Relaxed point defects in BNC14Si16 (I-42m)

Each is one defect in a periodic cell, named by the atoms that it adds and removes. Nearby atoms may have rearranged, and its site needn't be the most stable one. Unless it was free, the lattice is the bulk crystal's, which may come from another functional.

Si in place of one N atom (B4C56N3Si65, charge +2, atomic moments summing to 0.6 μB), loosely relaxed in r2SCAN:
128
Lattice="-8.7285 8.7285 0 8.7285 8.7285 0 0 8.7285 -8.7437" pbc="T T T"
Si 1.107 9.834 -7.657
Si -1.086 12.021 -7.693
Si -3.266 14.188 -7.653
Si 1.079 14.185 -7.664
Si 7.617 16.34 -7.656
Si -5.437 16.369 -7.692
Si 3.26 16.365 -7.664
Si -3.274 18.535 -7.667
Si 5.426 18.534 -7.693
Si -1.092 20.717 -7.665
Si 3.255 20.708 -7.654
Si 1.075 22.879 -7.691
Si 3.263 11.99 -7.646
Si 5.457 14.185 -7.646
Si -1.112 16.346 -7.646
Si 1.095 18.554 -7.645
C 0.007 10.976 -6.59
C -2.182 13.088 -6.601
C 2.173 13.1 -6.599
C -4.366 15.269 -6.597
C 4.348 15.281 -6.602
C 6.481 17.442 -6.583
C -6.482 17.456 -6.593
C -4.36 19.627 -6.599
C 4.357 19.625 -6.6
C -2.179 21.806 -6.601
C 2.178 21.808 -6.595
C -0.01 23.923 -6.593
C -0.016 15.262 -6.539
C -2.198 17.444 -6.54
C 2.179 17.458 -6.539
C 0.001 19.64 -6.538
Si 1.232 7.483 -5.658
Si -1.246 9.983 -5.658
Si 3.294 9.811 -5.476
Si -3.299 12.012 -5.538
Si 1.087 12.028 -5.473
Si 5.486 11.964 -5.504
Si -5.448 14.166 -5.531
Si -1.099 14.179 -5.466
Si 3.24 14.217 -5.503
Si 7.635 14.151 -5.473
Si -3.277 16.359 -5.466
Si 1.087 16.354 -5.489
Si 5.424 16.361 -5.47
Si -1.103 18.545 -5.49
Si 3.264 18.54 -5.466
Si 1.085 20.719 -5.464
Si -0.006 8.712 -4.379
C -2.217 10.933 -4.363
C 2.204 10.933 -4.394
C -0.006 13.094 -4.378
B 4.348 13.076 -4.426
C -6.516 15.231 -4.366
C 6.503 15.231 -4.391
C -2.156 15.304 -4.377
C 2.143 15.303 -4.38
C -4.366 17.452 -4.378
N -0.006 17.452 -4.378
C 4.352 17.452 -4.378
C -2.156 19.6 -4.38
C 2.143 19.6 -4.376
C -0.006 21.809 -4.378
B -4.361 13.076 -4.33
Si 1.082 5.422 -3.283
Si 3.291 7.632 -3.286
Si -3.307 9.811 -3.281
Si 5.452 9.811 -3.29
Si -5.498 11.964 -3.252
Si -1.1 12.027 -3.284
Si 7.631 11.991 -3.292
Si -3.252 14.217 -3.254
Si 1.086 14.179 -3.291
Si -1.1 16.354 -3.268
Si 3.264 16.359 -3.29
Si 1.09 18.545 -3.266
Si 3.286 12.012 -3.218
Si 5.436 14.166 -3.226
Si -1.245 7.483 -3.098
Si 1.234 9.983 -3.098
C 2.166 4.349 -2.156
C -2.191 4.351 -2.161
C -4.375 6.541 -2.16
C -0.003 6.467 -2.163
C 4.367 6.552 -2.155
C -2.26 8.727 -2.163
C 2.235 8.713 -2.174
C -4.382 10.899 -2.157
C 4.358 10.897 -2.156
C -0.02 10.976 -2.167
C -2.186 13.1 -2.157
C 2.169 13.087 -2.156
C 0.003 15.262 -2.218
C 2.185 17.444 -2.216
C -2.192 17.458 -2.217
C -0.014 19.64 -2.218
Si 1.079 3.26 -1.092
Si -1.088 5.423 -1.065
Si 3.259 5.456 -1.111
Si -3.304 7.641 -1.064
Si 1.099 7.611 -1.1
Si 5.456 7.637 -1.092
Si -5.467 9.806 -1.09
Si -1.119 9.834 -1.099
Si 3.289 9.805 -1.063
Si 7.621 9.825 -1.111
Si -3.275 11.99 -1.11
Si 1.072 12.021 -1.063
Si 5.461 11.979 -1.102
Si -1.092 14.185 -1.092
Si 3.254 14.188 -1.103
Si 1.099 16.346 -1.11
C -0.003 4.357 -0.006
C -2.221 6.507 -0.013
C 2.205 6.511 -0.004
C -4.371 8.724 -0.006
B -0.009 8.722 -0.013
C 4.358 8.718 -0.006
C -6.519 10.939 -0.008
C -2.222 10.939 -0.004
C 2.204 10.935 -0.011
C 6.512 10.934 -0.001
N -4.371 13.09 -0.007
C -0.01 13.085 -0.006
N 4.358 13.084 -0.007
C -2.218 15.239 -0.008
C 2.208 15.235 0.001
B -0.003 17.451 0

B in place of one Si atom (B5C56N4Si63, charge +1), loosely relaxed in r2SCAN:
128
Lattice="-8.7285 8.7285 0 8.7285 8.7285 0 0 8.7285 -8.7437" pbc="T T T"
C -2.216 10.952 -8.732
N -4.364 13.09 -8.738
C -0.001 13.102 -8.738
N 4.349 13.076 -8.737
C -6.508 15.238 -8.737
C -2.212 15.247 -8.738
C 2.211 15.246 -8.735
C -4.359 17.456 -8.738
B 0 17.459 -8.737
C 4.364 17.457 -8.736
C -2.212 19.668 -8.734
C 2.211 19.668 -8.74
C -0.001 21.818 -8.737
C 2.113 10.846 -8.647
Si -1.06 11.994 -7.662
Si -5.466 16.392 -7.665
Si 1.083 22.906 -7.65
Si 3.251 11.982 -7.617
Si -3.264 14.192 -7.631
Si 1.083 14.191 -7.65
Si 5.453 14.18 -7.619
Si 7.588 16.311 -7.576
Si -1.102 16.352 -7.634
Si 3.269 16.369 -7.648
Si -3.267 18.538 -7.649
Si 5.453 18.539 -7.648
Si 1.105 18.558 -7.631
Si -1.087 20.722 -7.647
Si 3.261 20.716 -7.627
B 1.321 10.058 -7.408
C 2.082 8.81 -6.63
C 0.091 10.822 -6.627
C -2.165 13.073 -6.582
C 2.173 13.101 -6.582
C -4.385 15.294 -6.582
C 4.357 15.283 -6.578
C -4.359 19.631 -6.583
C 4.372 19.63 -6.581
C -2.177 21.811 -6.577
C 2.171 21.828 -6.582
C -0.009 6.532 -6.513
C -2.192 8.72 -6.516
C -0.007 15.268 -6.521
C -2.189 17.451 -6.522
C 2.191 17.464 -6.52
C 0.006 19.646 -6.521
Si 1.082 7.652 -5.486
Si -1.07 9.812 -5.487
Si 3.268 9.841 -5.468
Si -3.259 11.983 -5.471
Si 1.109 11.998 -5.469
Si 5.468 11.987 -5.468
Si -5.474 14.197 -5.474
Si -1.094 14.173 -5.461
Si 3.26 14.197 -5.47
Si -3.28 16.361 -5.462
Si 1.102 16.354 -5.475
Si 3.278 18.549 -5.452
Si -1.1 18.555 -5.474
Si 1.092 20.731 -5.453
Si 7.632 14.168 -5.445
Si 5.445 16.361 -5.446
C 0.001 4.363 -4.364
C -2.154 6.574 -4.366
C 2.147 6.59 -4.38
C -4.365 8.728 -4.365
N -0.002 8.724 -4.365
C 4.35 8.723 -4.38
C -2.138 10.876 -4.381
C 2.15 10.88 -4.372
B -4.368 13.092 -4.367
C -0.003 13.078 -4.381
B 4.362 13.092 -4.367
C -2.154 15.302 -4.369
C 2.153 15.305 -4.362
N 0 17.454 -4.361
C -2.152 19.61 -4.362
C 2.15 19.608 -4.363
Si 1.091 5.448 -3.275
Si -1.104 7.625 -3.253
Si 3.268 7.633 -3.279
Si -3.279 9.817 -3.277
Si 1.098 9.826 -3.256
Si 5.44 9.835 -3.284
Si -5.47 11.983 -3.256
Si -1.092 11.996 -3.282
Si 3.263 11.988 -3.261
Si 7.635 12.014 -3.28
Si -3.262 14.191 -3.261
Si 1.104 14.164 -3.287
Si 5.469 14.193 -3.26
Si -1.098 16.354 -3.267
Si 3.286 16.362 -3.279
Si 1.099 18.554 -3.259
C 0.007 6.54 -2.209
C -4.357 6.553 -2.151
C 4.366 6.551 -2.154
C -2.191 8.736 -2.209
C 2.187 8.723 -2.209
C -0.006 10.917 -2.209
C 8.724 10.928 -2.206
C -2.176 13.094 -2.153
C 2.177 13.083 -2.152
C 0 15.263 -2.209
C 2.195 17.449 -2.207
C -2.187 17.455 -2.201
C 2.173 4.343 -2.135
C -2.173 4.373 -2.149
C -4.388 10.9 -2.134
C 4.356 10.904 -2.149
Si 1.075 3.26 -1.051
Si -1.086 5.462 -1.082
Si 3.258 5.459 -1.099
Si -3.269 7.64 -1.082
Si 1.102 7.623 -1.096
Si 5.444 7.637 -1.079
Si -5.472 9.8 -1.051
Si -1.105 9.829 -1.099
Si 3.267 9.811 -1.082
Si 7.6 9.902 -1.116
Si -3.267 11.984 -1.101
Si 1.086 11.994 -1.083
Si 5.459 12.002 -1.102
Si -1.087 14.17 -1.081
Si 3.275 14.182 -1.103
Si 1.164 16.315 -1.125
B -0.114 17.339 -0.1
C -2.217 15.239 -0.001

B in place of one Si atom (B5C56N4Si63, charge -1), loosely relaxed in r2SCAN:
128
Lattice="-8.7285 8.7285 0 8.7285 8.7285 0 0 8.7285 -8.7437" pbc="T T T"
C -2.208 10.94 -8.739
N -4.357 13.099 -8.739
C -6.516 15.248 -8.739
B 0.003 17.459 -8.738
C 2.223 19.677 -8.734
Si 1.086 14.18 -7.657
Si 3.266 16.368 -7.666
Si -3.272 18.539 -7.658
Si 5.453 18.537 -7.66
Si -1.084 20.719 -7.667
Si 1.083 22.905 -7.66
Si 1.101 9.827 -7.631
Si -1.077 11.991 -7.646
Si 3.259 11.982 -7.632
Si -3.257 14.196 -7.632
Si 5.46 14.183 -7.644
Si 7.617 16.341 -7.644
Si -5.462 16.376 -7.645
Si -1.1 16.354 -7.64
Si 1.109 18.563 -7.641
Si 3.271 20.724 -7.628
C -2.168 13.086 -6.584
C 2.168 13.082 -6.576
C -4.369 15.286 -6.584
C 4.348 15.273 -6.597
C 6.518 17.444 -6.55
C -4.373 19.621 -6.575
C 4.376 19.632 -6.583
C -2.18 21.802 -6.597
C 2.178 21.831 -6.583
C -0.011 23.974 -6.551
C 2.178 8.732 -6.521
C 0.005 10.906 -6.52
C -0.004 15.266 -6.528
C -2.191 17.45 -6.527
C 2.191 17.463 -6.53
C 0.008 19.647 -6.529
Si 1.05 7.644 -5.464
Si -1.082 9.775 -5.465
Si -3.247 11.98 -5.469
Si 5.459 11.981 -5.479
Si -5.474 14.207 -5.469
Si -1.087 14.173 -5.456
Si 3.257 14.184 -5.48
Si 7.628 14.173 -5.472
Si -3.282 16.365 -5.455
Si 1.104 16.353 -5.481
Si 5.447 16.351 -5.471
Si 3.283 18.545 -5.462
Si -1.101 18.557 -5.482
Si 1.093 20.737 -5.461
Si 3.24 9.813 -5.416
Si 1.089 11.966 -5.416
N -0.084 8.643 -4.468
C -2.171 6.555 -4.38
C 2.141 6.587 -4.375
C 4.367 8.732 -4.368
C -2.14 10.868 -4.375
B -4.364 13.091 -4.376
C 0.005 13.094 -4.369
B 4.353 13.08 -4.371
C -2.151 15.304 -4.373
C 2.155 15.302 -4.371
N 0.002 17.457 -4.372
C 4.366 17.454 -4.375
C -2.153 19.61 -4.371
C 2.154 19.608 -4.376
C -0.002 21.822 -4.376
C 2.099 10.826 -4.264
Si 1.09 5.459 -3.288
Si -1.078 7.646 -3.322
Si 3.237 7.681 -3.286
Si -3.265 9.814 -3.288
Si 5.45 9.822 -3.28
Si -5.466 11.987 -3.269
Si -1.043 11.962 -3.287
Si 3.251 11.976 -3.256
Si 7.637 12.008 -3.286
Si -3.262 14.192 -3.269
Si 1.098 14.175 -3.28
Si 5.463 14.189 -3.273
Si -1.1 16.353 -3.263
Si 3.283 16.36 -3.286
Si 1.103 18.555 -3.264
B 1.281 10.006 -3.095
C 2.141 8.833 -2.265
C 0.107 10.865 -2.269
C -2.172 4.374 -2.158
C 2.17 4.357 -2.162
C -4.352 6.557 -2.157
C 0.005 6.551 -2.229
C 4.353 6.567 -2.166
C -2.174 8.731 -2.23
C -4.369 10.898 -2.164
C -2.161 13.079 -2.168
C 0.008 15.265 -2.214
C 2.193 17.448 -2.217
C -2.188 17.463 -2.215
C -0.007 19.646 -2.217
C 4.371 10.912 -2.149
C 2.184 13.097 -2.149
Si 1.086 3.269 -1.09
Si -1.078 5.466 -1.098
Si 3.257 5.468 -1.116
Si -3.257 7.648 -1.097
Si 5.448 7.64 -1.095
Si 1.1 7.671 -1.146
Si -5.454 9.812 -1.09
Si -1.053 9.825 -1.147
Si 3.264 9.825 -1.097
Si 7.625 9.829 -1.103
Si -3.257 11.981 -1.116
Si 1.1 11.987 -1.097
Si 5.474 11.995 -1.103
Si -1.086 14.171 -1.096
Si 3.269 14.2 -1.104
Si 1.105 16.35 -1.103
C -0.001 4.364 -0.002
C -2.206 6.52 -0.002
C 2.203 6.528 -0.015
C -4.363 8.726 -0.003
C 4.355 8.729 -0.01
C -6.519 10.936 -0.004
C -2.198 10.929 -0.016
N -4.367 13.087 -0.006
C 0.003 13.082 -0.011
C -2.218 15.236 -0.015
B -0.002 17.453 0

B in place of one C atom (B5C55N4Si64, charge +3), relaxed in r2SCAN:
128
Lattice="-8.7285 8.7285 0 8.7285 8.7285 0 0 8.7285 -8.7437" pbc="T T T"
C -2.202 10.948 -8.719
C -0.007 13.111 -8.739
C 2.215 15.249 -8.737
C 6.513 15.252 -8.735
B -8.649 17.387 -8.653
B -0.008 17.422 -8.74
C 4.362 17.465 -8.736
C -2.218 19.677 -8.736
C -0.008 21.817 -8.741
N 4.366 21.806 -8.741
Si 1.079 14.21 -7.65
Si -5.433 16.325 -7.706
Si 3.272 16.378 -7.657
Si -3.285 18.54 -7.658
Si 1.092 10.052 -7.645
Si -1.107 12.047 -7.64
Si 3.276 12.037 -7.639
Si -3.273 14.184 -7.629
Si 5.46 14.196 -7.625
Si -1.139 16.344 -7.625
Si 7.602 16.314 -7.586
Si 5.457 18.539 -7.643
Si 1.104 18.62 -7.638
Si -1.1 20.745 -7.647
Si 3.269 20.727 -7.63
Si 1.08 22.911 -7.646
C -2.188 13.104 -6.572
C 2.176 13.119 -6.571
C -4.364 15.266 -6.584
C 4.356 15.292 -6.575
B -6.653 17.394 -6.632
C 4.368 19.632 -6.582
C -4.361 19.657 -6.601
C -2.193 21.81 -6.577
C 2.177 21.815 -6.57
C -2.188 8.726 -6.518
C -0.03 10.98 -6.515
C 8.683 15.21 -6.507
C -0.015 15.275 -6.52
C -2.203 17.458 -6.529
C 2.164 17.46 -6.546
C -0.007 19.647 -6.531
Si -1.1 9.828 -5.467
Si 3.254 9.908 -5.479
Si -3.254 11.992 -5.472
Si 5.47 11.985 -5.475
Si -5.481 14.227 -5.47
Si 3.253 14.23 -5.467
Si -3.292 16.371 -5.471
Si 1.084 16.365 -5.471
Si -1.109 18.552 -5.475
Si 3.274 18.572 -5.455
Si 1.029 7.582 -5.442
Si 1.078 12.048 -5.44
Si 7.61 14.146 -5.441
Si -1.109 14.192 -5.448
Si 5.451 16.37 -5.45
Si 1.087 20.738 -5.447
C -2.162 6.574 -4.362
C 2.138 6.56 -4.35
C -4.367 8.731 -4.363
C 4.332 8.73 -4.392
C -2.151 10.885 -4.359
C 2.123 10.902 -4.369
B -4.369 13.081 -4.365
C -0.014 13.116 -4.356
B 4.357 13.082 -4.368
C 8.718 13.078 -4.356
C -2.164 15.327 -4.365
C 2.149 15.316 -4.363
N -0.005 17.461 -4.362
C -2.154 19.606 -4.363
C 2.142 19.607 -4.368
N -0.036 8.725 -4.341
Si 1.086 5.442 -3.277
Si -1.104 7.631 -3.254
Si 3.255 7.642 -3.284
Si -3.282 9.847 -3.272
Si 1.084 9.823 -3.264
Si 5.446 9.844 -3.273
Si -5.482 11.992 -3.258
Si -1.101 12.022 -3.28
Si 3.243 11.985 -3.261
Si 7.63 12.002 -3.273
Si -3.265 14.236 -3.266
Si 1.091 14.184 -3.275
Si 5.467 14.215 -3.261
Si -1.09 16.362 -3.255
Si 3.275 16.371 -3.273
Si 1.099 18.551 -3.254
C 0.006 2.193 -2.191
C -2.187 4.366 -2.157
C 2.176 4.376 -2.162
C -4.361 6.55 -2.159
C -0.003 6.537 -2.212
C 4.368 6.574 -2.16
C -2.177 8.728 -2.188
C 2.181 8.73 -2.212
C 6.575 8.736 -2.165
C -0.011 10.922 -2.202
C 4.351 10.904 -2.15
C -2.187 13.105 -2.159
C 2.17 13.081 -2.166
C 0.007 15.275 -2.202
C 2.19 17.454 -2.202
C -4.374 10.911 -2.147
Si 1.088 3.319 -1.1
Si -1.095 5.472 -1.085
Si 3.267 5.476 -1.112
Si -3.277 7.643 -1.085
Si 1.118 7.615 -1.115
Si 5.452 7.647 -1.069
Si -5.459 9.816 -1.08
Si 3.267 9.812 -1.086
Si -1.12 9.892 -1.098
Si 7.647 9.898 -1.065
Si -3.275 12.01 -1.105
Si 1.082 12.016 -1.091
Si 5.457 11.991 -1.1
Si -1.089 14.199 -1.08
Si 3.27 14.162 -1.121
Si 1.151 16.315 -1.109
C 2.219 2.275 -0.025
N 4.366 4.384 -0.001
C -2.227 6.512 0
C -4.354 8.728 -0.018
C 2.204 10.946 -0.002
C 2.224 15.19 -0.02

C in place of one Si atom (B4C57N4Si63, charge -2), loosely relaxed in r2SCAN:
128
Lattice="-8.7285 8.7285 0 8.7285 8.7285 0 0 8.7285 -8.7437" pbc="T T T"
C -2.211 10.946 -8.738
N -4.357 13.11 -8.731
C -6.521 15.255 -8.737
B 0.001 17.464 -8.742
C 2.227 19.692 -8.722
Si 1.079 14.188 -7.654
Si 3.257 16.376 -7.67
Si -3.276 18.542 -7.655
Si 5.448 18.542 -7.659
Si -1.087 20.72 -7.673
Si 1.077 22.909 -7.662
Si 1.093 9.83 -7.624
Si -1.086 11.991 -7.639
Si 3.245 11.981 -7.626
Si -3.257 14.206 -7.624
Si 5.45 14.186 -7.648
Si 7.6 16.335 -7.649
Si -5.472 16.379 -7.639
Si -1.106 16.358 -7.641
Si 1.109 18.573 -7.641
Si 3.269 20.731 -7.616
C 4.34 10.893 -6.565
C -2.171 13.094 -6.581
C 2.156 13.075 -6.565
C -4.373 15.294 -6.581
C 4.332 15.273 -6.603
C 6.497 17.441 -6.566
C 4.371 19.637 -6.58
C -2.191 21.796 -6.603
C 2.173 21.838 -6.581
C -0.023 23.963 -6.567
C 2.164 8.73 -6.517
C -0.01 10.902 -6.516
C -0.012 15.271 -6.528
C -2.197 17.454 -6.526
C 2.184 17.468 -6.531
C 0.002 19.652 -6.531
Si 1.019 7.637 -5.481
Si -1.101 9.755 -5.482
Si -3.246 11.982 -5.471
Si 5.45 11.983 -5.478
Si -5.483 14.219 -5.47
Si -1.093 14.175 -5.456
Si 3.246 14.186 -5.479
Si 7.612 14.173 -5.482
Si 5.437 16.344 -5.482
Si -3.29 16.369 -5.453
Si 1.1 16.354 -5.484
Si -1.108 18.564 -5.484
Si 3.277 18.552 -5.465
Si 1.089 20.742 -5.464
Si 3.213 9.813 -5.402
Si 1.077 11.945 -5.403
N -0.159 8.578 -4.545
C 2.126 6.598 -4.385
C 4.356 8.738 -4.365
C -2.141 10.864 -4.387
B -4.369 13.097 -4.377
C 0.002 13.094 -4.367
B 4.342 13.081 -4.367
C 8.719 13.098 -4.378
C -2.156 15.308 -4.373
C 2.148 15.305 -4.372
C 6.536 15.272 -4.387
N -0.004 17.461 -4.372
C 4.36 17.454 -4.38
C -2.16 19.615 -4.371
C 2.148 19.614 -4.376
C 2.083 10.82 -4.178
Si 1.083 5.473 -3.29
Si -1.094 7.641 -3.349
Si 3.207 7.696 -3.289
Si -3.265 9.817 -3.293
Si 5.442 9.833 -3.274
Si -1.035 11.938 -3.296
Si -5.473 11.991 -3.269
Si 7.628 12.013 -3.284
Si -3.263 14.199 -3.269
Si 1.099 14.177 -3.276
Si 5.456 14.192 -3.273
Si -1.109 16.354 -3.258
Si 3.277 16.361 -3.286
Si 1.099 18.562 -3.262
Si 3.25 11.988 -3.231
C 1.422 10.149 -2.944
C 2.124 8.926 -2.278
C 0.184 10.857 -2.282
C -2.176 4.38 -2.159
C 2.159 4.364 -2.166
C -4.356 6.563 -2.158
C -0.013 6.561 -2.239
C 4.337 6.585 -2.169
C -2.176 8.726 -2.24
C -4.374 10.899 -2.167
C -2.153 13.07 -2.172
C 0.003 15.268 -2.216
C -2.196 17.469 -2.215
C 2.187 17.452 -2.217
C -0.013 19.651 -2.216
C 4.376 10.93 -2.141
C 2.189 13.114 -2.141
Si 1.088 7.684 -1.17
Si -1.047 9.821 -1.17
Si 1.078 3.273 -1.09
Si -1.086 5.478 -1.102
Si 3.24 5.484 -1.126
Si 5.439 7.648 -1.098
Si -3.257 7.651 -1.101
Si -5.462 9.816 -1.092
Si 7.616 9.836 -1.102
Si 3.264 9.859 -1.091
Si -3.257 11.979 -1.124
Si 1.121 11.994 -1.094
Si 5.476 12.004 -1.1
Si -1.089 14.173 -1.1
Si 3.267 14.214 -1.102
Si 1.099 16.351 -1.103
C 2.2 2.209 -0.004
C -0.009 4.37 -0.002
N 4.35 4.361 -0.011
C -2.21 6.528 -0.001
C 2.191 6.546 -0.022
C -4.368 8.73 -0.002
C 4.347 8.742 -0.013
B 8.718 8.726 0.001
C -2.192 10.929 -0.026
C 0.006 13.083 -0.017
C -2.229 15.235 -0.025

C in place of one Si atom (B4C57N4Si63, charge -1, atomic moments summing to 0.5 μB), loosely relaxed in r2SCAN:
128
Lattice="-8.7285 8.7285 0 8.7285 8.7285 0 0 8.7285 -8.7437" pbc="T T T"
C -2.212 10.947 -8.738
N -4.357 13.109 -8.733
C -6.52 15.254 -8.737
B 0 17.466 -8.737
B 8.719 17.456 -8.743
C 2.227 19.692 -8.723
Si 1.076 14.184 -7.657
Si 5.447 14.181 -7.652
Si 7.603 16.338 -7.652
Si 3.258 16.376 -7.671
Si -3.279 18.539 -7.657
Si 5.446 18.542 -7.661
Si -1.087 20.721 -7.672
Si 1.078 22.908 -7.662
Si 1.093 9.829 -7.628
Si -1.083 11.995 -7.642
Si 3.247 11.981 -7.63
Si -3.26 14.204 -7.628
Si -5.469 16.382 -7.642
Si -1.104 16.36 -7.639
Si 1.108 18.572 -7.641
Si 3.272 20.736 -7.617
C 4.339 10.892 -6.565
C -2.171 13.094 -6.581
C 2.157 13.075 -6.566
C -4.372 15.294 -6.582
C 4.332 15.271 -6.605
C 6.496 17.44 -6.567
C 4.372 19.638 -6.58
C -2.192 21.797 -6.604
C 2.173 21.839 -6.58
C -0.024 23.962 -6.568
C 2.165 8.731 -6.517
C -0.007 10.904 -6.516
C -0.01 15.272 -6.526
C -2.195 17.455 -6.526
C 2.184 17.469 -6.532
C 0.003 19.652 -6.531
Si 1.018 7.639 -5.478
Si -1.099 9.755 -5.48
Si -3.248 11.984 -5.468
Si 5.45 11.983 -5.478
Si -5.48 14.217 -5.467
Si -1.091 14.177 -5.453
Si 3.248 14.185 -5.478
Si 7.615 14.17 -5.479
Si 5.433 16.349 -5.479
Si -3.288 16.372 -5.453
Si 1.099 16.359 -5.48
Si -1.106 18.563 -5.481
Si 3.278 18.55 -5.462
Si 1.087 20.743 -5.461
Si 3.217 9.806 -5.4
Si 1.071 11.952 -5.399
N -0.16 8.579 -4.545
C 2.126 6.599 -4.382
C 4.359 8.739 -4.366
C -2.14 10.865 -4.382
B -4.369 13.096 -4.377
C 0.002 13.096 -4.366
B 4.345 13.082 -4.371
C 8.72 13.098 -4.378
C -2.155 15.31 -4.372
C 2.148 15.306 -4.371
C 6.535 15.272 -4.389
N -0.005 17.462 -4.372
C 4.36 17.457 -4.378
C -2.16 19.614 -4.371
C 2.148 19.613 -4.377
C 2.077 10.814 -4.173
Si -1.093 7.642 -3.351
Si 1.081 5.468 -3.292
Si 3.211 7.703 -3.296
Si -3.268 9.816 -3.292
Si 5.443 9.831 -3.277
Si -1.03 11.944 -3.298
Si -5.473 11.992 -3.27
Si 7.63 12.015 -3.287
Si -3.266 14.197 -3.273
Si 1.096 14.178 -3.278
Si 5.454 14.19 -3.276
Si -1.105 16.358 -3.261
Si 3.279 16.365 -3.287
Si 1.097 18.56 -3.264
Si 3.26 11.997 -3.236
C 1.39 10.119 -2.974
C 2.119 8.925 -2.279
C 0.188 10.852 -2.283
C -2.175 4.383 -2.159
C 2.16 4.362 -2.166
C -4.355 6.563 -2.158
C -0.009 6.562 -2.239
C 4.334 6.585 -2.17
C -2.175 8.729 -2.239
C -4.375 10.899 -2.167
C -2.154 13.069 -2.172
C 0.004 15.268 -2.214
C -2.195 17.469 -2.215
C 2.187 17.452 -2.218
C -0.014 19.651 -2.218
C 4.375 10.929 -2.14
C 2.189 13.112 -2.141
Si 1.08 7.688 -1.162
Si -1.046 9.815 -1.163
Si 1.077 3.274 -1.09
Si -1.084 5.476 -1.1
Si 3.243 5.476 -1.123
Si 5.438 7.648 -1.098
Si -3.259 7.653 -1.099
Si -5.461 9.814 -1.09
Si 7.62 9.834 -1.101
Si 3.273 9.853 -1.082
Si -3.26 11.98 -1.122
Si 1.116 12.005 -1.084
Si 5.477 12.008 -1.098
Si -1.088 14.171 -1.099
Si 3.272 14.213 -1.098
Si 1.099 16.355 -1.102
C 2.201 2.21 -0.005
C -0.008 4.37 -0.003
C -2.21 6.528 0
C 2.192 6.543 -0.025
C -4.368 8.729 -0.003
C 4.348 8.739 -0.012
C -2.193 10.929 -0.026
N -4.379 13.087 -0.013
C 0.002 13.085 -0.013
C -2.231 15.234 -0.025

N in place of one Si atom (B4C56N5Si63, charge +1), loosely relaxed in r2SCAN:
128
Lattice="-8.7285 8.7285 0 8.7285 8.7285 0 0 8.7285 -8.7437" pbc="T T T"
B 0.163 8.892 -8.578
C 2.08 10.809 -8.622
Si -1.066 11.976 -7.694
Si 1.084 14.188 -7.658
Si -5.478 16.39 -7.695
Si 3.268 16.371 -7.657
Si -3.266 18.54 -7.659
Si 5.449 18.541 -7.655
Si -1.083 20.723 -7.657
Si 1.086 22.903 -7.655
N 1.125 9.851 -7.599
Si 3.244 11.971 -7.606
Si -3.266 14.189 -7.645
Si 5.474 14.2 -7.627
Si -1.103 16.352 -7.641
Si 7.653 16.38 -7.618
Si 1.103 18.558 -7.64
Si 3.261 20.715 -7.636
C 2.057 8.871 -6.656
C 0.143 10.787 -6.656
C -2.154 13.064 -6.587
C 2.177 13.104 -6.59
C -4.394 15.304 -6.589
C 4.356 15.284 -6.59
C -4.352 19.634 -6.59
C 4.369 19.63 -6.587
C -2.171 21.813 -6.589
C 2.175 21.826 -6.587
C -0.012 6.531 -6.532
C -2.199 8.717 -6.53
C -0.007 15.266 -6.532
C -2.192 17.45 -6.532
C 2.187 17.462 -6.531
C 0.005 19.645 -6.53
Si 1.056 7.652 -5.503
Si -1.076 9.785 -5.503
Si 3.256 9.855 -5.485
Si -3.26 11.982 -5.482
Si 1.127 11.983 -5.484
Si 5.471 11.99 -5.476
Si -5.473 14.197 -5.482
Si -1.089 14.176 -5.466
Si 3.263 14.198 -5.476
Si 7.632 14.173 -5.458
Si -3.281 16.366 -5.466
Si 1.099 16.355 -5.484
Si 5.446 16.357 -5.458
Si 3.275 18.546 -5.464
Si -1.101 18.554 -5.484
Si 1.092 20.731 -5.463
C -2.155 6.573 -4.374
C 2.151 6.602 -4.399
N -0.007 8.723 -4.37
C 4.344 8.731 -4.395
C -2.129 10.88 -4.397
C 2.154 10.883 -4.368
B -4.367 13.091 -4.373
C 0.002 13.073 -4.394
B 4.363 13.091 -4.374
C -2.152 15.305 -4.374
C 2.151 15.304 -4.373
N 0 17.457 -4.372
C 4.362 17.458 -4.375
C -2.153 19.608 -4.373
C 2.152 19.608 -4.375
C 0.001 21.819 -4.374
Si 1.083 5.449 -3.286
Si -1.107 7.619 -3.261
Si 3.274 7.639 -3.288
Si -3.279 9.807 -3.285
Si 1.1 9.828 -3.257
Si 5.453 9.825 -3.281
Si -5.474 11.982 -3.266
Si -1.088 12.001 -3.288
Si 3.263 11.99 -3.264
Si 7.631 12.007 -3.288
Si -3.261 14.195 -3.268
Si 1.101 14.18 -3.282
Si 5.466 14.192 -3.269
Si -1.096 16.359 -3.264
Si 3.281 16.357 -3.288
Si 1.1 18.554 -3.272
C -2.177 4.37 -2.16
C 0.006 6.539 -2.214
C -4.359 6.552 -2.159
C 4.369 6.554 -2.158
C -2.188 8.734 -2.214
C 2.19 8.722 -2.216
C -0.007 10.918 -2.216
C 4.357 10.901 -2.158
C -2.176 13.097 -2.159
C 2.171 13.084 -2.157
C 0.007 15.292 -2.187
C 2.191 17.446 -2.224
C -2.162 17.463 -2.188
C -0.01 19.645 -2.224
C 2.173 4.332 -2.134
C -4.397 10.903 -2.133
Si 1.046 3.242 -1.068
Si -1.092 5.456 -1.094
Si 3.26 5.46 -1.104
Si -3.269 7.635 -1.095
Si 1.103 7.624 -1.104
Si 5.457 7.645 -1.086
Si -5.483 9.773 -1.068
Si -1.103 9.83 -1.105
Si 3.27 9.812 -1.088
Si 7.656 9.855 -1.072
Si -3.268 11.987 -1.103
Si 1.085 11.995 -1.087
Si 5.461 11.992 -1.112
Si -1.083 14.182 -1.087
Si 3.265 14.187 -1.113
Si 1.128 16.382 -1.074
N 4.345 4.345 -0.001
C -0.004 4.37 -0.004
C -2.211 6.517 -0.002
C 2.21 6.517 0.001
C -4.357 8.725 -0.005
B -0.001 8.728 -0.001
C 4.363 8.728 -0.001
C -2.212 10.939 0
C 2.211 10.938 -0.003
C 6.509 10.939 -0.002
C -0.001 13.092 -0.002
N 4.362 13.091 -0.001
C 2.211 15.238 -0.002
C -2.184 15.272 -0.003
